Relaxed point defects in LaZnPO (P4/nmm)

Each is one defect in a periodic cell, named by the atoms that it adds and removes. Nearby atoms may have rearranged, and its site needn't be the most stable one. Unless it was free, the lattice is the bulk crystal's, which may come from another functional.

Zn in place of one O atom (La16O15P16Zn17, charge +2), relaxed in r2SCAN+rVV10:
64
Lattice="-8.0303 -8.0303 0 8.0303 -8.0303 0 0 -8.0303 8.8698" pbc="T T T"
O -3.001 -13.062 0.016
O -0.982 -11.067 0.009
O 3.034 -10.998 0.015
O 1.005 -9.038 0.015
O 5.029 -9.02 0.016
O -1.017 -7.026 0.017
O 3.008 -7.026 0.032
O 1.005 -5.014 0.014
O 3.034 -3.055 0.016
O -0.983 -2.986 0.007
O -0.979 -15.056 0.091
La 1.025 -11.079 1.224
La -2.986 -7.026 1.217
La 1.025 -2.974 1.222
La -2.99 -11.058 1.271
La 5.04 -11.025 1.27
La 0.995 -7.025 1.274
La 4.997 -7.026 1.285
La 0.797 -15.056 1.624
P -1.024 -17.066 3.032
P 2.991 -13.084 2.96
P -5.021 -13.04 2.996
P -1.024 -13.049 3.034
P -5.04 -9.002 2.958
P -1.015 -9.038 2.967
P 3.009 -9.045 2.996
P -1.016 -5.014 2.967
Zn -5.002 -15.058 4.433
Zn -3.025 -13.05 4.44
Zn 5.009 -13.081 4.395
Zn -7.028 -13.002 4.391
Zn 3.015 -11.086 4.394
Zn 7.042 -11.061 4.437
Zn -5.015 -11 4.393
Zn -0.988 -11.022 4.439
Zn 1.003 -9.086 4.39
Zn -3.019 -9.003 4.391
Zn 5.005 -9.034 4.439
Zn -1.073 -7.026 4.39
Zn 1.006 -17.068 4.451
Zn -1.067 -15.06 4.536
Zn 3.007 -15.059 4.458
Zn 1.006 -13.047 4.453
P 5.049 -11.086 5.838
P -2.983 -10.997 5.837
P 0.958 -7.029 5.77
P 1.018 -19.054 5.87
P -3.053 -15.057 5.922
P 0.994 -15.058 5.882
P 5.009 -15.058 5.876
P 1.019 -11.06 5.872
La -4.864 -17.373 7.44
La -4.865 -12.742 7.44
La -0.969 -17.071 7.641
La 3.02 -17.011 7.636
La 3.021 -13.102 7.635
La -0.97 -13.042 7.64
La -1.007 -21.097 7.654
La -1.008 -9.016 7.654
Zn -6.254 -15.057 7.957
O 1.069 -21.214 8.849
O -3.055 -17.051 8.846
O -6.961 -16.928 8.848
O -3.055 -13.063 8.845

Zn in place of one O atom (La16O15P16Zn17, charge +4), loosely relaxed in r2SCAN+rVV10:
64
Lattice="-8.0303 -8.0303 0 8.0303 -8.0303 0 0 -8.0303 8.8698" pbc="T T T"
O -0.975 -11.072 0.016
O 1.014 -9.056 0.041
O -3.09 -8.933 0.009
O 3.033 -7.026 0.02
O -3.089 -5.118 0.007
O 1.015 -4.997 0.04
O -0.976 -2.981 0.015
O -0.98 -7.026 0.07
La 1.045 -11.075 1.218
La 5.041 -7.026 1.211
La 1.044 -2.979 1.216
La 5.007 -11.059 1.268
La -3.023 -11.023 1.268
La 1.052 -7.027 1.291
La -2.872 -7.025 1.363
La 0.887 -15.058 1.762
P -0.997 -17.058 3.027
P -0.994 -13.058 3.029
P 3.007 -13.082 3.009
P -4.992 -13.02 2.964
P -1.011 -9.052 2.975
P 3.039 -9.062 2.964
P -5.023 -9.002 3.008
P -1.012 -5.001 2.976
Zn -4.91 -15.056 4.35
Zn -7.013 -12.96 4.349
Zn 1.019 -9.125 4.349
Zn -0.996 -19.073 4.439
Zn -3.005 -13.051 4.426
Zn 5.021 -13.056 4.431
Zn 3.015 -11.061 4.427
Zn -5.014 -11.023 4.427
Zn -0.994 -11.041 4.438
Zn -3.008 -9.028 4.43
Zn 5.024 -9.033 4.426
Zn -1.066 -7.027 4.398
Zn 1.017 -17.086 4.498
Zn -1.035 -15.059 4.541
Zn 3.035 -15.058 4.522
Zn 1.019 -13.031 4.502
P 1.043 -7.027 5.633
P 1.006 -19.084 5.895
P -3.044 -15.057 5.92
P 0.996 -15.059 5.909
P 5.042 -15.058 5.902
P -2.995 -11.035 5.859
P 1.007 -11.031 5.895
P 5.033 -11.049 5.859
La -4.891 -17.256 7.452
La -4.892 -12.858 7.453
La -1.141 -20.977 7.576
La 2.989 -17.028 7.627
La 2.991 -13.085 7.626
La -1.141 -9.137 7.575
La -0.972 -17.036 7.674
La -0.971 -13.077 7.672
Zn -7.123 -15.057 7.826
O 1.286 -21.445 8.845
O 3.017 -19.086 8.836
O -6.744 -16.7 8.844
O 7.117 -15.057 8.77
O 3.018 -11.027 8.836
O -3.008 -21.062 8.868
O 5.022 -17.081 8.867

Zn in place of one O atom (La16O15P16Zn17, charge +3, atomic moments summing to 0.5 μB), loosely relaxed in r2SCAN+rVV10:
64
Lattice="-8.0303 -8.0303 0 8.0303 -8.0303 0 0 -8.0303 8.8698" pbc="T T T"
O -0.94 -15.057 0.027
O -3.005 -13.047 0.005
O -0.97 -11.077 0.013
O 1.018 -9.052 0.032
O 5.025 -9.036 0.005
O -0.993 -7.026 0.049
O 3.02 -7.026 0.02
O 1.018 -5.001 0.031
O -0.971 -2.976 0.012
La 1.043 -11.081 1.213
La 5.015 -7.027 1.248
La 1.042 -2.972 1.211
La -3.004 -11.044 1.267
La 5.025 -11.039 1.27
La -2.925 -7.026 1.292
La 1.031 -7.027 1.277
La 0.835 -15.058 1.707
P -1.006 -17.065 3.037
P -1.006 -13.052 3.037
P 3 -13.083 2.987
P -5.001 -13.027 2.969
P 3.029 -9.056 2.97
P -5.032 -9.002 2.985
P -1.02 -9.048 2.967
P -1.023 -5.003 2.966
Zn -4.952 -15.056 4.377
Zn 5.012 -13.06 4.426
Zn -7.018 -12.969 4.352
Zn -3.016 -13.049 4.432
Zn 3.018 -11.068 4.416
Zn -5.01 -11.016 4.414
Zn -0.991 -11.029 4.447
Zn 1.015 -9.116 4.356
Zn -3.017 -9.024 4.423
Zn 5.013 -9.035 4.432
Zn -1.098 -7.026 4.374
Zn -0.993 -19.086 4.451
Zn 1.016 -17.083 4.488
Zn -1.048 -15.06 4.544
Zn 3.019 -15.059 4.496
Zn 1.017 -13.037 4.485
P 0.979 -7.026 5.65
P 1.018 -19.079 5.885
P -3.048 -15.057 5.915
P 0.995 -15.058 5.901
P 5.024 -15.058 5.892
P 5.04 -11.059 5.859
P -2.988 -11.024 5.857
P 1.017 -11.039 5.886
La -4.869 -17.26 7.467
La -4.869 -12.852 7.467
La -1.07 -21.053 7.628
La 3.008 -17.026 7.632
La 3.009 -13.087 7.631
La -1.07 -9.06 7.627
La -0.96 -17.054 7.664
La -0.96 -13.06 7.663
Zn -6.746 -15.056 7.856
O 1.137 -21.331 8.823
O -6.893 -16.811 8.821
O -5.002 -19.068 8.853
O 3.028 -19.075 8.854
O -3.054 -17.013 8.865
O -3.054 -13.099 8.866

Zn in place of one La atom (La15O16P16Zn17, charge -1), loosely relaxed in r2SCAN+rVV10:
64
Lattice="-8.0303 -8.0303 0 8.0303 -8.0303 0 0 -8.0303 8.8698" pbc="T T T"
O -3.007 -13.047 0.021
O -5.015 -11.04 0.027
O -1 -11.04 0.022
O 3.015 -11.039 0.026
O -3.01 -9.03 0.022
O 5.022 -9.031 0.022
O -3.01 -5.018 0.024
O -1 -3.009 0.026
O 1.005 -9.042 0.057
O -1.011 -7.023 0.062
O 3.028 -7.023 0.061
O 1.005 -5.006 0.058
Zn 1.006 -15.052 0.247
La 1.004 -11.133 1.25
La -3.011 -11.039 1.269
La 5.018 -11.038 1.27
La -3.109 -7.025 1.254
La 1.008 -7.026 1.29
La 5.116 -7.024 1.254
La 1.006 -2.913 1.25
P -1.02 -17.073 3.01
P -5.014 -13.04 3.021
P -1.02 -13.037 3.011
P 3.03 -13.033 3.009
P -4.998 -9.047 3.009
P -1.009 -9.04 3.023
P 3.018 -9.041 3.021
P -1.007 -5.011 3.023
Zn -2.996 -17.074 4.444
Zn 1.008 -17.034 4.388
Zn -5.002 -15.056 4.45
Zn -0.987 -15.056 4.424
Zn 2.989 -15.056 4.415
Zn 1.008 -13.076 4.392
Zn -7.022 -13.032 4.436
Zn -2.996 -13.037 4.444
Zn 5.009 -13.035 4.442
Zn -3.022 -9.046 4.445
Zn 1.008 -9.05 4.432
Zn -1.018 -19.05 4.462
Zn -1.018 -11.062 4.464
Zn 3.025 -11.061 4.464
Zn -5.004 -11.021 4.463
Zn -1.021 -7.026 4.455
P 1.005 -19.054 5.886
P -3 -15.056 5.893
P 1.005 -15.056 5.888
P 5.006 -15.054 5.891
P 1.005 -11.054 5.887
P -3.012 -11.043 5.934
P 5.02 -11.039 5.933
P 1.008 -7.026 5.886
La -1.028 -21.046 7.606
La -4.983 -17.094 7.609
La -4.983 -13.017 7.608
La -1.028 -9.065 7.607
La -0.986 -17.048 7.673
La 3.002 -17.048 7.674
La -0.987 -13.059 7.672
La 3.003 -13.059 7.674
O 1.007 -21.089 8.799
O -5.035 -15.055 8.808
O 7.045 -15.055 8.803
O 1.007 -9.016 8.8

One Zn vacancy (La32O32P32Zn31, charge -2), relaxed in r2SCAN+rVV10:
127
Lattice="8.0303 8.0303 -8.8698 8.0303 -8.0303 -8.8698 -8.0303 8.0303 -8.8698" pbc="T T T"
P 7.031 7.044 -23.608
Zn 7.074 5.065 -22.185
Zn 5.032 7.037 -22.179
P 5.023 5.026 -20.739
P 9.048 5.032 -20.746
P 4.982 9.035 -20.729
La 3.012 3.01 -18.982
La 7.026 3.014 -18.977
La 11.042 3.017 -18.987
La 3.012 7.033 -18.987
La 7.025 7.037 -18.985
La 3.012 11.034 -18.984
O 3.012 5.023 -17.76
O 3.011 13.046 -17.76
O 3.012 1.004 -17.749
O 7.023 1.005 -17.738
O 11.042 1.005 -17.744
O 1.007 3.013 -17.742
O 5.017 3.013 -17.74
O 9.034 3.012 -17.742
O 7.028 5.016 -17.74
O 1.009 7.031 -17.736
O 5.014 7.03 -17.735
O 3.012 9.033 -17.738
O 7.019 9.035 -17.716
O 1.008 11.038 -17.735
O 5.014 11.038 -17.734
La 1.022 1.004 -16.47
La 5.001 1.004 -16.469
La 9.029 1.004 -16.499
La 13.055 1.004 -16.501
La 1.014 5.018 -16.488
La 5.008 5.018 -16.486
La 9.032 5.018 -16.504
La 1.011 9.034 -16.487
La 5.012 9.034 -16.486
La 1.014 13.051 -16.487
P 3.011 -1.054 -14.797
P 11.042 -1.003 -14.754
P 11.042 3.01 -14.755
P 3.011 3.062 -14.797
P 3.011 7.06 -14.753
P 3.011 11.009 -14.753
P 7.022 -0.987 -14.739
P -1 2.994 -14.738
P 7.022 2.994 -14.738
P -1.003 7.019 -14.739
P 7.026 7.019 -14.739
P -1.003 11.048 -14.74
Zn 3.011 -2.999 -13.373
Zn 3.011 5.008 -13.373
Zn 6.98 -2.966 -13.316
Zn 11.042 -3 -13.314
Zn 9.021 -0.994 -13.309
Zn 1.162 -0.839 -13.292
Zn 4.862 -0.841 -13.292
Zn -0.997 1.003 -13.258
Zn 7.02 1.003 -13.259
Zn 11.042 1.004 -13.308
Zn 1.161 2.849 -13.292
Zn 4.863 2.85 -13.293
Zn -2.999 3.002 -13.308
Zn 9.022 3.002 -13.309
Zn -0.958 4.973 -13.314
Zn 6.98 4.973 -13.315
Zn 11.041 5.008 -13.314
Zn -3.001 7.011 -13.292
Zn 1.013 7.012 -13.285
Zn 5.01 7.012 -13.286
Zn 9.023 7.011 -13.292
Zn -0.999 9.035 -13.322
Zn 3.011 9.034 -13.322
Zn 7.021 9.034 -13.322
Zn -3 11.059 -13.291
Zn 1.013 11.058 -13.286
P 5.006 -2.998 -11.877
P 9.03 -3.005 -11.869
P 9.071 1.005 -11.859
P -3.008 5.014 -11.869
P 1.017 5.008 -11.876
P 5.005 5.008 -11.877
P 9.031 5.014 -11.869
P -3.011 9.035 -11.869
P 1.001 9.035 -11.862
P 5.021 9.035 -11.863
P 0.928 1.005 -11.8
P 5.094 1.005 -11.801
La 7.026 -5.017 -10.106
La 3.011 -0.986 -10.142
La 7.028 -0.992 -10.117
La -1.007 3.002 -10.117
La 3.011 2.996 -10.145
La 7.029 3.001 -10.117
La -5.018 7.029 -10.112
La -1.002 7.025 -10.105
La 3.011 7.022 -10.115
La 7.025 7.025 -10.106
O 7.032 -7.026 -8.868
O 5.018 -5.018 -8.872
O 3.012 -3.007 -8.877
O 7.026 -3.014 -8.872
O 1.003 -1.001 -8.866
O 5.02 -1 -8.868
O 3.011 1.005 -8.866
O 1.003 3.009 -8.868
O 5.019 3.009 -8.868
O -1.002 5.022 -8.869
O 3.012 5.014 -8.878
O 7.026 5.022 -8.872
O -7.024 7.026 -8.872
O -3.013 7.026 -8.871
O 1.005 7.026 -8.87
O 5.018 7.027 -8.872
O 7.034 1.005 -8.846
La 5.023 -3.011 -7.636
La 1.005 1.005 -7.629
La 5.017 1.004 -7.63
La -3.023 5.02 -7.617
La 1.002 5.019 -7.635
La 5.022 5.02 -7.636
P 3.011 -1.007 -5.872
P -1.005 3.018 -5.87
P 3.012 3.014 -5.872
Zn 3.011 1.004 -4.446
Zn -3.021 3.027 -4.416
Zn 0.993 3.028 -4.422
P 1.003 1.005 -2.999
